Relaxed structures from a DFT study of an ordered monolayer of the thiol C8H18S (R-SH → RS* + H*, R = octyl, H* on a surface anion) on bare rutile SnO2(110)

They can include metastable forms, forms that only their symmetry keeps from distorting, and reference structures, such as a clean host or a free molecule. Many lattices were held, and may come from another functional. Learned potentials proposed many of the starting structures, and made any amorphous part.

A slab (8 C, 18 H, 32 O, 1 S and 16 Sn atoms), relaxed in rev-vdW-DF2 with the first 24 atoms held:
75
Lattice="-6.4663 3.6658 0 -5.2423 -3.6658 0 0 0 42" pbc="T T F"
O -7.167 -0.917 1
O -4.546 0.916 1
Sn -5.856 0 2.164
Sn -3.235 1.833 2.164
O -4.648 -1.729 2.285
O -9.686 -0.105 2.286
O -2.027 0.104 2.285
O -7.065 1.728 2.286
Sn -2.623 -1.833 2.57
Sn -0.002 0 2.57
O -7.167 -0.917 3.616
O -4.546 0.916 3.616
O -2.624 -1.833 4.556
O -0.003 0 4.556
Sn -7.167 -0.917 5.634
Sn -4.546 0.916 5.634
O -5.103 -1.077 5.745
O -9.231 -0.756 5.744
O -2.482 0.756 5.745
O -6.61 1.077 5.744
Sn -3.934 -2.749 5.898
Sn -1.313 -0.916 5.898
O -2.623 -1.833 7.166
O -0.002 0 7.166
O -7.15 -0.941 7.764
O -4.539 0.907 7.764
Sn -5.833 0.003 9.079
Sn -3.248 1.812 9.08
O -4.67 -1.686 9.221
O -9.645 -0.158 9.161
O -2.061 0.14 9.22
O -7.03 1.669 9.158
Sn -6.461 3.652 9.247
Sn -9.08 1.818 9.283
O -7.183 -0.893 10.362
O -4.558 0.933 10.506
O -6.416 3.574 11.28
O -9.051 1.775 11.364
Sn -7.139 -0.953 12.341
O -5.13 -1.112 12.534
O -2.432 0.772 12.553
O -9.136 -0.772 12.689
Sn -10.42 0.855 12.689
Sn -4.525 0.9 12.674
O -6.631 0.974 12.732
Sn -7.726 2.733 12.7
O -2.665 -1.803 14.022
O -6.443 3.621 13.966
H -3.201 -1.12 14.558
H -8.202 -0.312 14.993
S -4.419 0.468 15.139
H -2.066 1.086 15.426
C -3.017 1.383 15.902
C -8.414 -0.768 15.977
H -7.161 1.72 15.987
H -9.465 -0.505 16.195
H -6.448 -0.51 16.847
H -3.002 0.957 16.922
H -5.144 -3.455 16.956
C -7.478 -0.15 17.02
C -7.484 1.379 16.988
H -8.52 1.746 17.124
H -4.203 -1.257 17.861
H -5.537 1.652 17.881
H -7.767 -0.509 18.027
C -6.573 2.014 18.038
C -6.586 3.543 17.991
H -1.142 0.239 18.218
H -9.821 0.164 18.732
C -4.393 -1.607 18.891
C -10.839 0.531 18.957
H -6.866 1.672 19.049
H -5.375 -1.208 19.195
H -3.63 -1.16 19.547
H -11.06 0.2 19.988

A slab (8 C, 18 H, 32 O, 1 S and 16 Sn atoms), relaxed in rev-vdW-DF2 with the first 24 atoms held:
75
Lattice="-6.4663 3.6658 0 -5.2423 -3.6658 0 0 0 42" pbc="T T F"
O -7.167 -0.917 1
O -4.546 0.916 1
Sn -5.856 0 2.164
Sn -3.235 1.833 2.164
O -4.648 -1.729 2.285
O -9.686 -0.105 2.286
O -2.027 0.104 2.285
O -7.065 1.728 2.286
Sn -2.623 -1.833 2.57
Sn -0.002 0 2.57
O -7.167 -0.917 3.616
O -4.546 0.916 3.616
O -2.624 -1.833 4.556
O -0.003 0 4.556
Sn -7.167 -0.917 5.634
Sn -4.546 0.916 5.634
O -5.103 -1.077 5.745
O -9.231 -0.756 5.744
O -2.482 0.756 5.745
O -6.61 1.077 5.744
Sn -3.934 -2.749 5.898
Sn -1.313 -0.916 5.898
O -2.623 -1.833 7.166
O -0.002 0 7.166
O -7.164 -0.919 7.765
O -4.533 0.896 7.762
Sn -8.457 -1.83 9.076
Sn -5.868 -0.017 9.082
O -4.683 -1.691 9.21
O -9.652 -0.162 9.168
O -2.047 0.149 9.209
O -7.022 1.678 9.168
Sn -9.083 1.823 9.246
Sn -6.46 3.655 9.283
O -4.548 0.926 10.368
O -7.18 -0.904 10.498
O -9.045 1.76 11.279
O -6.443 3.636 11.368
Sn -4.516 0.874 12.354
O -2.503 0.724 12.543
O -5.064 -1.064 12.569
Sn -7.167 -0.918 12.645
O -6.515 1.078 12.62
O -9.263 -0.853 12.716
Sn -10.351 0.911 12.688
Sn -7.793 2.693 12.694
O -5.266 -3.646 14.049
O -9.053 1.77 13.961
H -5.763 -2.958 14.596
H -3.856 0.645 14.969
S -6.774 -1.072 15.094
H -9.075 -0.428 15.342
C -8.432 -1.149 15.867
C -3.822 1.134 15.967
H -3.925 -1.647 16.149
H -4.877 1.263 16.275
H -2.093 -0.03 16.584
H -8.265 -0.748 16.881
C -3.12 0.182 16.939
C -3.885 -1.126 17.123
H -4.932 -0.895 17.398
H -10.733 -0.161 17.357
H -3.014 0.694 17.917
H -8.733 1.316 17.883
C -3.3 -2.07 18.17
C -10.619 0.337 18.341
H -5.782 1.235 18.497
H -5.177 -3.033 18.642
H -3.217 -1.547 19.143
H -9.037 -0.944 19.076
C -10.07 -0.665 19.357
C -5.689 1.743 19.472
H -6.708 1.992 19.809
H -5.265 1.02 20.187
H -9.991 -0.176 20.345
